Relaxed structures from a DFT study of an O vacancy holding one H in amorphous In-Ga-Zn oxide (In:Ga:Zn = 3:1:1)

They can include metastable forms and reference structures, such as a clean host or a free molecule. Learned potentials proposed many of the starting structures, and made any amorphous part.

A periodic cell (Ga14HIn42O97Zn14, charge -1), relaxed in r2SCAN:
168
Lattice="13.0071 0 0 0 13.0071 0 0 0 13.0071" pbc="T T T"
O 3.161 5.862 0.007
O 3.68 11.286 0.233
O 8.151 8.335 0.298
O 6.444 10.518 0.381
O 10.302 5.747 0.485
Ga 4.99 6.021 0.514
Ga 1.796 6.914 0.634
Ga 11.612 7.089 0.628
Zn 11.538 10.396 0.561
O 6.902 5.486 0.73
Zn 8.413 10.315 0.714
O 8.919 0.646 0.76
Ga 8.045 2.208 0.837
In 12.725 2.344 0.893
In 3.236 3.455 0.918
In 1.826 10.345 0.916
O 1.215 3.964 1.008
O 1.578 12.525 1.235
O 5.405 7.7 1.259
Ga 3.242 0.332 1.354
Ga 5.069 10.966 1.449
O 6.282 2.244 1.487
O 12.037 8.728 1.479
O 4.481 4.806 1.995
In 7.458 7.259 1.974
O 11.586 11.796 2.05
Zn 10 0.021 2.176
O 8.615 3.367 2.233
O 11.781 3.601 2.28
O 4.768 12.648 2.266
In 6.544 4.199 2.357
In 10.121 4.95 2.408
O 8.891 11.228 2.382
O 1.804 6.741 2.458
O 3.394 1.939 2.575
O 11.934 6.418 2.619
In 0.458 4.993 2.821
O 1.138 10.066 2.844
O 4.405 10.083 2.899
O 9.114 6.67 3.046
O 0.311 1.504 3.066
In 0.429 12.168 3.103
Ga 12.353 8.152 3.214
In 5.51 1.401 3.269
In 3.51 5.908 3.491
O 6.373 6.046 3.465
O 7.503 8.97 3.497
Zn 10.575 10.909 3.517
O 10.303 1.112 3.777
Ga 2.027 1.664 3.83
O 2.138 4.26 3.824
O 2.27 12.816 3.893
In 7.617 11.281 4.027
O 7.267 0.429 4.087
O 11.005 9.145 4.129
In 8.618 2.368 4.247
In 11.831 2.618 4.184
In 5.528 8.721 4.15
Zn 2.161 9.04 4.178
O 6.542 3.168 4.26
O 9.984 4.043 4.439
In 3.954 11.686 4.392
O 3.681 7.805 4.469
In 9.228 8.079 4.549
O 0.375 8.135 4.814
O 12.238 11.726 4.807
O 12.604 4.553 4.94
O 5.85 10.68 5.11
O 9.355 11.515 5.147
O 4.754 0.611 5.159
In 6.314 5.18 5.327
O 4.226 5.26 5.38
O 2.73 10.412 5.448
Zn 10.822 12.991 5.457
O 1.934 2.076 5.614
Ga 10.942 5.114 5.636
In 12.452 9.906 5.731
O 10.484 6.883 5.769
In 2.114 4.302 5.912
O 6.126 7.423 5.893
O 11.831 1.72 6.088
In 6.8 0.771 6.194
O 8.657 1.734 6.265
O 8.635 8.981 6.422
O 1.991 6.328 6.578
In 3.969 7.069 6.591
In 3.576 1.269 6.828
Ga 0.59 7.411 6.807
O 7.06 4.368 7.014
Zn 0.417 1.878 7.138
Zn 5.547 10.667 7.079
Ga 7.304 7.926 7.204
O 0.754 9.172 7.222
In 9.132 11.138 7.223
O 3.549 3.455 7.29
O 10.495 4.39 7.294
O 11.045 9.985 7.276
O 7.068 12.07 7.402
In 2.439 10.475 7.518
O 10.576 12.755 7.491
In 10.299 1.932 7.621
O 0.79 3.897 7.582
In 10.328 7.943 7.641
O 4.111 11.996 7.593
O 5.561 1.626 7.709
O 3.813 8.863 7.762
O 12.271 6.798 7.993
O 8.487 6.817 8.05
In 5.396 3.94 8.242
O 6.392 9.183 8.236
Zn 12.025 11.597 8.225
O 0.964 11.794 8.232
O 1.976 1.37 8.294
O 5.016 6.156 8.274
In 8.507 4.811 8.549
In 12.122 4.568 8.583
O 12.085 2.311 8.949
In 2.219 3.331 9.017
In 5.577 12.946 9.007
O 9.39 3.012 9.165
O 8.844 10.755 9.265
In 4.845 7.894 9.411
O 10.311 8.36 9.7
Ga 7.242 10.071 9.679
O 6.901 3.95 9.778
In 1.608 0.015 9.886
O 4.12 3.444 9.901
O 11.911 11.138 10.102
O 3.003 7.065 10.162
O 5.955 11.257 10.154
O 3.806 0.153 10.354
In 12.081 7.393 10.355
In 8.112 2.077 10.466
O 11.817 5.357 10.455
O 0.649 8.606 10.542
Zn 10.253 10.286 10.508
O 2.302 10.468 10.498
O 6.36 1.083 10.64
O 9.686 0.728 10.696
O 7.323 8.593 10.748
O 1.698 4.292 10.759
Ga 0.408 10.415 10.78
In 11.504 1.722 10.852
O 8.837 5.639 10.888
In 3.611 5.258 11.031
Ga 2.488 8.566 11.086
O 4.469 9.099 11.15
In 4.16 11.232 11.212
In 4.667 1.99 11.378
In 9.086 7.642 11.456
O 5.518 6.436 11.618
In 6.986 4.846 11.689
Zn 10.32 4.71 11.845
Zn 0.26 4.659 11.963
O 11.025 8.008 12.111
O 11.74 3.356 12.175
O 8.21 3.161 12.276
Zn 9.916 12.748 12.337
O 4.827 3.897 12.395
In 6.079 8.593 12.461
O 9.904 10.796 12.462
Zn 0.547 12.901 12.477
O 0.234 10.849 12.591
O 11.722 0.613 12.669
H 1.021 1.598 12.896
O 0.203 6.406 12.87
O 3.468 1.524 12.984
O 2.277 8.564 12.958

A periodic cell (Ga14HIn42O97Zn14, charge -1), relaxed in HSE06:
168
Lattice="13.0071 0 0 0 13.0071 0 0 0 13.0071" pbc="T T T"
O 3.161 5.865 0.008
O 3.71 11.262 0.186
O 8.141 8.322 0.31
O 6.453 10.521 0.361
O 10.304 5.727 0.521
Ga 4.996 6.019 0.509
Ga 1.788 6.912 0.623
Ga 11.604 7.071 0.634
Zn 11.551 10.41 0.558
O 6.897 5.474 0.731
Zn 8.412 10.311 0.708
O 8.927 0.659 0.775
Ga 8.046 2.213 0.844
In 1.866 10.38 0.835
In 12.733 2.352 0.913
In 3.231 3.482 0.917
O 1.218 3.973 1.037
O 5.419 7.694 1.242
O 1.594 12.566 1.194
Ga 3.227 0.394 1.362
Ga 5.086 11.01 1.416
O 6.29 2.246 1.5
O 12.024 8.723 1.465
O 4.475 4.815 1.997
In 7.459 7.247 1.981
O 11.59 11.791 2.063
Zn 10.002 0.017 2.193
O 8.615 3.362 2.246
O 4.759 12.69 2.222
O 11.785 3.592 2.3
In 6.542 4.195 2.352
In 10.12 4.937 2.432
O 1.806 6.72 2.434
O 8.886 11.227 2.389
O 3.38 1.968 2.587
O 11.925 6.398 2.61
In 0.454 4.996 2.834
O 1.273 10.17 2.755
O 4.492 10.138 2.894
O 0.304 1.501 3.087
O 9.095 6.638 3.076
In 0.453 12.142 3.085
Ga 12.304 8.136 3.181
In 5.517 1.404 3.27
In 3.498 5.923 3.476
O 6.385 6.017 3.458
O 7.507 8.94 3.508
Zn 10.578 10.879 3.512
O 10.303 1.11 3.796
Ga 2.017 1.657 3.836
O 2.12 4.317 3.867
O 2.276 12.824 3.884
In 7.636 11.291 4.031
O 7.258 0.427 4.098
Zn 2.165 9.069 4.128
O 10.936 9.097 4.101
In 11.821 2.613 4.196
In 5.539 8.755 4.151
In 8.621 2.371 4.255
O 6.539 3.16 4.251
O 3.706 7.818 4.432
In 3.969 11.702 4.359
O 9.987 4.04 4.461
In 9.201 8.039 4.578
O 0.406 8.26 4.633
O 12.263 11.649 4.796
O 12.593 4.53 4.952
O 4.746 0.618 5.15
O 5.888 10.701 5.102
O 9.362 11.498 5.152
In 6.279 5.17 5.305
O 4.203 5.289 5.371
O 2.807 10.405 5.424
Zn 10.877 12.947 5.44
O 1.944 2.102 5.612
Ga 10.953 5.113 5.657
In 12.421 9.787 5.686
O 10.501 6.886 5.816
In 2.092 4.335 5.935
O 6.125 7.43 5.878
O 11.829 1.71 6.1
In 6.802 0.783 6.194
O 8.65 1.74 6.26
O 8.624 8.954 6.446
In 3.985 7.092 6.553
O 2.006 6.344 6.675
In 3.587 1.321 6.808
O 7.013 4.369 6.989
Zn 0.431 1.902 7.117
Zn 5.615 10.731 7.06
Ga 7.275 7.914 7.219
O 0.775 9.181 7.204
In 9.152 11.121 7.213
O 3.54 3.489 7.295
O 10.501 4.437 7.328
Ga 0.726 7.409 7.263
O 11.059 9.934 7.254
O 7.1 12.104 7.402
In 2.476 10.498 7.464
O 10.601 12.714 7.474
In 10.293 1.858 7.622
O 0.773 3.91 7.614
O 4.141 11.981 7.598
O 5.543 1.625 7.69
In 10.294 7.929 7.673
O 3.721 8.807 7.78
O 8.459 6.795 8.054
O 5.034 6.188 8.247
O 12.283 6.789 8.167
O 6.356 9.185 8.231
Zn 12.066 11.535 8.192
O 1.007 11.782 8.219
O 1.991 1.386 8.28
In 5.38 3.987 8.255
In 8.486 4.778 8.48
In 12.089 4.51 8.643
O 12.041 2.304 8.978
In 2.222 3.335 9.018
In 5.559 12.966 9.006
O 9.308 2.961 9.072
O 8.834 10.725 9.233
In 4.797 7.893 9.388
O 10.296 8.34 9.719
Ga 7.224 10.072 9.668
O 6.901 3.988 9.765
In 1.615 0.017 9.859
O 4.117 3.459 9.899
O 11.918 11.101 10.069
O 5.959 11.28 10.142
O 2.985 7.041 10.163
O 3.803 0.148 10.352
In 12.049 7.365 10.415
In 8.103 2.091 10.463
O 11.802 5.327 10.496
O 0.633 8.578 10.498
Zn 10.244 10.286 10.496
O 2.295 10.44 10.522
O 6.34 1.124 10.61
O 9.684 0.767 10.716
O 1.699 4.284 10.756
O 7.334 8.627 10.769
Ga 0.405 10.387 10.766
In 11.517 1.709 10.886
O 8.832 5.644 10.933
In 3.603 5.253 11.049
Ga 2.472 8.549 11.075
O 4.477 9.083 11.121
In 4.159 11.215 11.174
In 4.656 2.002 11.377
In 9.061 7.639 11.467
O 5.513 6.424 11.621
In 6.989 4.859 11.683
Zn 10.316 4.711 11.88
Zn 0.257 4.644 11.968
O 10.991 7.981 12.128
O 11.737 3.337 12.2
O 8.175 3.151 12.273
Zn 9.908 12.76 12.346
O 4.81 3.901 12.392
In 6.075 8.596 12.459
O 9.906 10.803 12.455
Zn 0.554 12.911 12.46
O 0.237 10.845 12.567
O 11.732 0.604 12.675
H 1.018 1.651 12.895
O 0.194 6.406 12.861
O 2.256 8.555 12.932
O 3.465 1.566 12.982

A periodic cell (Ga14HIn42O97Zn14, charge +1), relaxed in r2SCAN:
168
Lattice="13.0071 0 0 0 13.0071 0 0 0 13.0071" pbc="T T T"
O 3.17 5.774 0.009
O 8.175 8.306 0.309
O 3.656 11.324 0.279
O 6.437 10.499 0.416
Zn 12.687 12.251 0.432
O 10.295 5.718 0.502
Ga 5 6.011 0.506
Ga 1.822 6.845 0.631
O 9.118 0.73 0.667
O 6.916 5.477 0.719
Ga 11.656 6.972 0.682
Ga 8.125 2.245 0.806
Zn 8.398 10.241 0.787
In 3.298 3.431 0.892
In 1.798 10.285 0.907
In 12.766 2.476 0.997
O 1.258 3.87 0.98
Ga 3.224 0.263 1.284
O 5.408 7.689 1.251
O 1.528 12.458 1.337
O 6.361 2.208 1.435
O 12.052 8.671 1.443
Ga 5.052 10.939 1.481
O 4.511 4.79 1.986
In 7.446 7.246 1.984
O 11.703 12.107 2.06
Zn 9.942 0.097 2.24
O 8.649 3.374 2.231
O 11.786 3.692 2.334
In 6.559 4.179 2.336
O 4.758 12.636 2.262
O 8.971 11.271 2.351
O 3.458 1.93 2.512
In 10.099 4.988 2.456
O 1.834 6.686 2.458
O 11.958 6.436 2.643
In 0.477 5.022 2.906
O 1.09 10.014 2.86
O 4.365 10.073 2.927
O 0.36 1.603 3.008
O 9.116 6.715 3.061
In 5.546 1.373 3.22
Ga 12.411 8.198 3.194
In 0.562 12.161 3.283
Zn 10.681 10.939 3.385
In 3.562 5.897 3.485
O 6.376 6.032 3.459
O 7.511 9.021 3.472
O 10.299 1.166 3.801
Ga 2.085 1.812 3.779
O 2.169 4.198 3.803
In 7.657 11.279 4.013
O 2.328 12.937 3.987
O 7.306 0.417 4.052
O 11.036 9.194 4.076
In 11.841 2.648 4.199
O 6.549 3.161 4.236
In 5.538 8.736 4.164
Zn 2.176 9.04 4.21
In 8.615 2.41 4.264
In 3.975 11.708 4.411
O 9.978 4.083 4.465
O 3.694 7.802 4.477
In 9.254 8.138 4.54
O 0.379 8.129 4.824
O 12.221 11.713 4.814
O 12.614 4.58 4.969
O 4.814 0.622 5.147
O 5.861 10.691 5.105
O 9.392 11.509 5.122
In 6.337 5.174 5.325
O 4.241 5.246 5.375
O 2.663 10.481 5.441
Zn 10.799 12.996 5.445
O 1.954 2.135 5.585
Ga 10.946 5.16 5.644
In 12.399 9.884 5.747
O 10.519 6.938 5.762
In 2.169 4.319 5.918
O 6.136 7.416 5.889
O 11.846 1.711 6.06
In 6.812 0.771 6.174
O 8.659 1.748 6.266
O 8.634 8.994 6.417
O 2.004 6.337 6.556
In 3.987 7.055 6.592
In 3.611 1.289 6.769
Ga 0.607 7.424 6.785
O 7.078 4.375 7.021
Zn 0.446 1.933 7.059
Zn 5.566 10.672 7.075
Ga 7.306 7.928 7.204
O 0.746 9.19 7.206
In 9.113 11.148 7.188
O 3.582 3.442 7.294
O 10.499 4.419 7.3
O 11.035 10.004 7.329
O 7.072 12.075 7.385
In 2.451 10.456 7.525
O 10.57 12.78 7.489
In 10.315 1.976 7.578
O 0.833 3.909 7.575
In 10.325 7.943 7.646
O 4.108 11.962 7.598
O 5.58 1.612 7.714
O 3.785 8.833 7.766
O 12.292 6.812 7.995
O 8.499 6.827 8.052
O 1.984 1.305 8.176
In 5.414 3.93 8.249
O 6.371 9.171 8.234
O 4.99 6.138 8.299
Zn 11.957 11.659 8.299
In 12.164 4.603 8.554
In 8.535 4.814 8.552
O 0.941 11.531 8.657
O 12.11 2.348 8.875
In 2.237 3.266 9
In 5.607 12.938 9.003
O 9.445 2.999 9.191
O 8.801 10.769 9.221
In 4.797 7.88 9.422
O 10.34 8.336 9.722
Ga 7.225 10.041 9.674
O 6.932 3.929 9.773
In 1.703 0.146 9.914
O 4.129 3.418 9.907
O 2.959 7.074 10.214
O 5.995 11.272 10.182
O 11.82 11.283 10.208
In 12.149 7.384 10.318
Zn 10.245 10.251 10.34
O 3.857 0.148 10.368
O 0.639 8.701 10.447
In 8.127 2.101 10.456
O 11.823 5.351 10.455
Ga 0.47 10.555 10.53
O 6.411 1.062 10.675
O 1.692 4.249 10.73
O 2.356 10.49 10.707
O 9.78 0.771 10.813
In 11.553 1.793 10.763
O 7.357 8.583 10.759
O 8.839 5.638 10.88
In 3.598 5.238 11.008
Ga 2.454 8.595 11.117
O 4.502 9.089 11.162
In 4.226 11.227 11.265
In 4.675 1.956 11.389
In 9.102 7.62 11.456
O 5.499 6.407 11.612
In 6.976 4.842 11.675
Zn 10.212 4.619 11.905
Zn 0.216 4.655 11.86
H 0.629 0.848 12.019
O 11.071 7.974 12.139
O 11.702 3.311 12.222
Zn 9.551 12.561 12.205
O 8.326 3.216 12.255
O 4.877 3.837 12.392
O 9.801 10.7 12.376
O 12.76 0.926 12.49
In 6.097 8.574 12.456
O 0.164 10.653 12.519
O 3.301 1.493 12.913
O 0.225 6.337 12.872
O 2.281 8.506 12.986
Zn 11.457 9.758 12.968

A periodic cell (Ga14HIn42O97Zn14, charge +1), relaxed in HSE06:
168
Lattice="13.0071 0 0 0 13.0071 0 0 0 13.0071" pbc="T T T"
O 3.182 5.783 0.042
O 8.183 8.298 0.309
O 3.678 11.306 0.259
O 6.447 10.493 0.413
Zn 12.726 12.257 0.444
O 10.313 5.689 0.51
Ga 5.016 6.01 0.52
Ga 1.814 6.832 0.649
O 9.084 0.717 0.672
O 6.918 5.459 0.722
Ga 11.657 6.95 0.672
Ga 8.112 2.24 0.807
Zn 8.403 10.243 0.775
In 3.315 3.44 0.925
In 1.836 10.301 0.879
In 12.782 2.528 0.998
O 1.292 3.872 1.072
O 5.441 7.685 1.247
Ga 3.23 0.298 1.297
O 1.558 12.473 1.333
O 6.357 2.208 1.452
O 12.032 8.633 1.472
Ga 5.069 10.965 1.465
O 4.52 4.811 2.018
In 7.462 7.238 1.979
O 11.711 12.102 2.054
Zn 9.941 0.087 2.231
O 8.644 3.363 2.227
O 4.76 12.661 2.236
O 11.764 3.675 2.336
In 6.565 4.17 2.34
O 8.972 11.26 2.365
O 3.453 1.936 2.537
In 10.084 4.981 2.459
O 1.808 6.678 2.47
O 11.942 6.383 2.648
O 1.17 10.078 2.824
In 0.469 5.001 2.929
O 4.419 10.114 2.93
O 0.359 1.618 3.022
O 9.158 6.753 3.02
In 5.55 1.37 3.232
Ga 12.321 8.12 3.22
In 0.577 12.14 3.27
Zn 10.693 10.915 3.36
In 3.521 5.906 3.488
O 6.485 5.985 3.467
O 7.503 9.011 3.485
O 10.286 1.161 3.797
Ga 2.073 1.788 3.793
O 2.158 4.242 3.85
In 7.671 11.279 4.025
O 2.32 12.927 4.001
O 7.29 0.401 4.064
O 10.992 9.171 4.082
In 11.821 2.635 4.192
O 6.545 3.136 4.232
In 5.538 8.768 4.173
Zn 2.167 9.053 4.189
In 8.606 2.398 4.26
O 3.706 7.811 4.445
In 3.983 11.714 4.404
O 9.942 4.079 4.454
In 9.209 8.124 4.547
O 0.352 8.145 4.794
O 12.222 11.685 4.785
O 12.566 4.557 4.961
O 5.882 10.706 5.106
O 9.386 11.497 5.142
O 4.804 0.617 5.152
In 6.319 5.161 5.314
O 4.242 5.27 5.363
O 2.721 10.463 5.438
Zn 10.806 12.976 5.432
O 1.978 2.152 5.59
Ga 10.91 5.153 5.628
In 12.356 9.867 5.726
O 10.478 6.928 5.752
In 2.195 4.337 5.938
O 6.125 7.428 5.878
O 11.842 1.707 6.054
In 6.809 0.77 6.181
O 8.654 1.733 6.247
O 8.616 8.976 6.43
O 2.003 6.363 6.525
In 3.988 7.073 6.568
In 3.622 1.327 6.767
Ga 0.611 7.446 6.779
Zn 0.448 1.972 7.048
O 7.036 4.371 7.008
Zn 5.598 10.71 7.073
Ga 7.278 7.921 7.215
O 0.744 9.219 7.151
In 9.116 11.147 7.196
O 3.593 3.47 7.308
O 10.483 4.447 7.296
O 11.023 9.979 7.318
O 7.086 12.094 7.394
In 2.46 10.457 7.503
O 10.587 12.758 7.483
In 10.309 1.935 7.565
O 0.851 3.937 7.587
In 10.292 7.929 7.634
O 4.117 11.94 7.623
O 5.564 1.599 7.707
O 3.724 8.797 7.781
O 8.475 6.808 8.044
O 12.283 6.837 7.96
O 2 1.335 8.173
O 6.345 9.168 8.242
In 5.406 3.973 8.275
O 4.994 6.168 8.275
Zn 11.97 11.615 8.296
In 12.152 4.619 8.511
In 8.512 4.791 8.496
O 0.973 11.518 8.666
O 12.072 2.386 8.85
In 2.249 3.284 9.006
In 5.58 12.952 9.012
O 9.348 2.957 9.087
O 8.784 10.762 9.215
In 4.746 7.878 9.41
O 10.322 8.325 9.709
Ga 7.203 10.045 9.675
O 6.933 3.971 9.777
In 1.675 0.167 9.89
O 4.134 3.434 9.915
O 11.83 11.235 10.195
O 5.987 11.291 10.184
O 2.961 7.047 10.253
In 12.127 7.406 10.283
Zn 10.224 10.247 10.344
O 3.833 0.15 10.379
O 11.854 5.377 10.4
O 0.638 8.682 10.444
In 8.14 2.106 10.457
Ga 0.478 10.534 10.539
O 6.401 1.102 10.654
In 11.67 1.75 10.749
O 9.841 0.831 10.837
O 1.719 4.22 10.752
O 7.383 8.614 10.782
O 2.349 10.462 10.753
O 8.855 5.64 10.916
In 3.601 5.223 11.058
Ga 2.445 8.571 11.137
O 4.517 9.078 11.149
In 4.213 11.216 11.246
In 4.663 1.964 11.393
In 9.104 7.615 11.463
O 5.504 6.39 11.632
In 6.996 4.862 11.675
Zn 0.197 4.691 11.786
Zn 10.205 4.585 11.928
H 0.688 0.904 12.12
O 11.077 7.963 12.13
O 11.738 3.308 12.181
Zn 9.566 12.586 12.195
O 8.312 3.206 12.252
O 4.849 3.829 12.411
O 9.82 10.719 12.38
In 6.105 8.574 12.453
O 0.167 10.651 12.532
O 12.813 0.959 12.552
O 3.306 1.516 12.926
O 0.228 6.311 12.89
O 2.263 8.492 12.996
Zn 11.472 9.737 12.982

A periodic cell (Ga14HIn42O97Zn14, charge +1), relaxed in r2SCAN:
168
Lattice="13.0071 0 0 0 13.0071 0 0 0 13.0071" pbc="T T T"
O 2.297 8.389 0.098
O 3.651 11.057 0.11
Zn 11.472 9.843 0.237
O 8.219 8.358 0.319
Zn 12.825 12.315 0.31
O 6.465 10.513 0.352
O 10.373 5.736 0.538
Ga 5.01 6.045 0.504
O 8.957 0.668 0.747
O 6.924 5.521 0.726
Ga 11.719 6.995 0.727
Zn 8.426 10.326 0.722
Ga 8.107 2.252 0.816
Ga 1.83 6.732 0.772
In 3.278 3.469 0.855
In 12.665 2.46 0.994
In 1.893 10.245 0.982
O 1.235 3.806 1.111
O 5.398 7.742 1.209
O 1.564 12.48 1.195
O 6.338 2.268 1.42
Ga 5.045 10.998 1.36
Ga 3.146 0.426 1.478
O 12.191 8.629 1.561
O 4.488 4.81 1.964
In 7.44 7.297 1.973
O 11.733 11.875 1.955
O 4.784 12.702 2.083
Zn 10.067 0.031 2.157
O 8.642 3.405 2.226
In 6.549 4.219 2.329
O 8.99 11.248 2.348
O 11.772 3.665 2.401
In 10.11 4.99 2.485
O 3.509 2.056 2.554
O 1.859 6.533 2.581
O 11.958 6.395 2.776
O 1.223 10.128 2.9
O 4.425 10.15 2.871
In 0.468 4.921 2.974
O 0.36 1.57 3.065
O 9.009 6.628 3.133
In 5.546 1.392 3.199
In 0.542 12.222 3.176
O 6.241 6.102 3.439
Ga 12.287 8.149 3.376
Zn 10.704 10.891 3.401
O 7.493 9.018 3.474
In 3.609 5.834 3.556
O 2.441 12.98 3.631
O 10.304 1.143 3.74
Ga 2.094 1.926 3.804
O 2.13 4.003 3.944
O 7.273 0.414 4.018
In 7.636 11.273 3.961
In 5.522 8.752 4.146
O 10.91 9.151 4.075
In 8.606 2.387 4.196
O 6.551 3.199 4.21
In 11.839 2.587 4.265
Zn 2.179 9.092 4.252
In 3.969 11.72 4.364
O 10.015 4.031 4.495
O 3.677 7.833 4.467
In 9.199 8.112 4.574
O 12.148 11.769 4.681
O 0.346 8.333 4.957
O 4.794 0.614 5.137
O 12.651 4.53 5.06
O 5.831 10.692 5.118
O 9.301 11.528 5.149
In 6.331 5.212 5.306
O 4.234 5.235 5.423
Zn 10.673 12.987 5.411
O 2.602 10.593 5.452
Ga 10.945 5.152 5.649
O 1.905 1.864 5.654
O 10.5 6.917 5.779
O 6.148 7.43 5.888
In 1.946 4.254 6.032
In 12.696 10.247 5.965
In 6.803 0.731 6.147
O 11.892 1.598 6.112
O 8.645 1.726 6.182
O 1.947 6.369 6.481
O 8.616 8.998 6.455
In 3.949 7.065 6.554
Zn 0.6 0.775 6.683
Ga 0.626 7.54 6.813
In 3.623 1.24 6.85
O 7.063 4.39 6.99
Zn 5.494 10.632 7.089
Ga 7.301 7.911 7.232
In 9.061 11.133 7.195
O 3.522 3.399 7.272
O 10.518 4.44 7.315
O 11.04 10.049 7.282
O 0.554 11.932 7.263
O 0.848 9.235 7.44
O 7.011 12.06 7.42
In 10.28 1.986 7.521
O 10.42 12.822 7.498
In 10.343 8.028 7.637
In 2.431 10.64 7.569
O 4.09 12.05 7.632
O 5.605 1.623 7.704
O 3.821 8.937 7.68
O 0.826 4.03 7.791
O 12.293 6.958 8.033
O 8.531 6.856 8.093
In 5.416 3.907 8.219
O 4.985 6.15 8.235
O 1.929 1.237 8.315
O 6.373 9.148 8.274
Zn 11.853 11.747 8.253
H 12.82 2.304 8.514
In 8.5 4.832 8.52
In 12.133 4.8 8.559
O 11.982 2.472 8.973
O 9.319 2.981 9.042
In 2.258 3.226 9.025
In 5.661 12.979 9.035
In 4.739 7.892 9.325
O 8.799 10.811 9.265
Ga 7.214 10.077 9.684
O 6.927 4.03 9.781
O 10.377 8.442 9.762
O 4.197 3.316 9.877
O 2.083 11.187 10.014
O 5.86 11.216 10.133
O 11.996 11.2 10.078
In 1.688 0.345 10.227
O 2.984 6.847 10.151
In 12.185 7.531 10.351
Zn 10.265 10.387 10.42
O 3.863 0.252 10.455
In 8.272 2.068 10.499
O 11.931 5.49 10.487
O 0.885 8.673 10.554
O 6.503 1.075 10.672
Ga 0.511 10.467 10.71
O 9.978 0.819 10.77
O 7.358 8.643 10.798
In 11.924 1.577 10.936
O 1.826 4.059 10.885
O 8.934 5.69 10.943
In 3.72 5.101 11.007
O 4.223 9.076 11.057
In 4.012 11.218 11.082
Ga 2.53 8.165 11.296
In 4.782 1.943 11.478
In 9.16 7.689 11.497
O 5.519 6.466 11.628
In 7.061 4.897 11.68
Zn 0.308 4.676 11.831
Zn 10.355 4.669 11.899
O 11.846 3.361 12.133
O 11.157 8.068 12.209
O 8.348 3.22 12.265
Zn 9.859 12.766 12.329
O 4.939 3.864 12.383
In 6.058 8.623 12.421
O 9.957 10.818 12.406
O 0.273 10.608 12.562
O 0.265 6.295 12.947
O 11.882 0.844 12.953
O 3.32 1.531 12.963
O 3.176 5.766 12.99
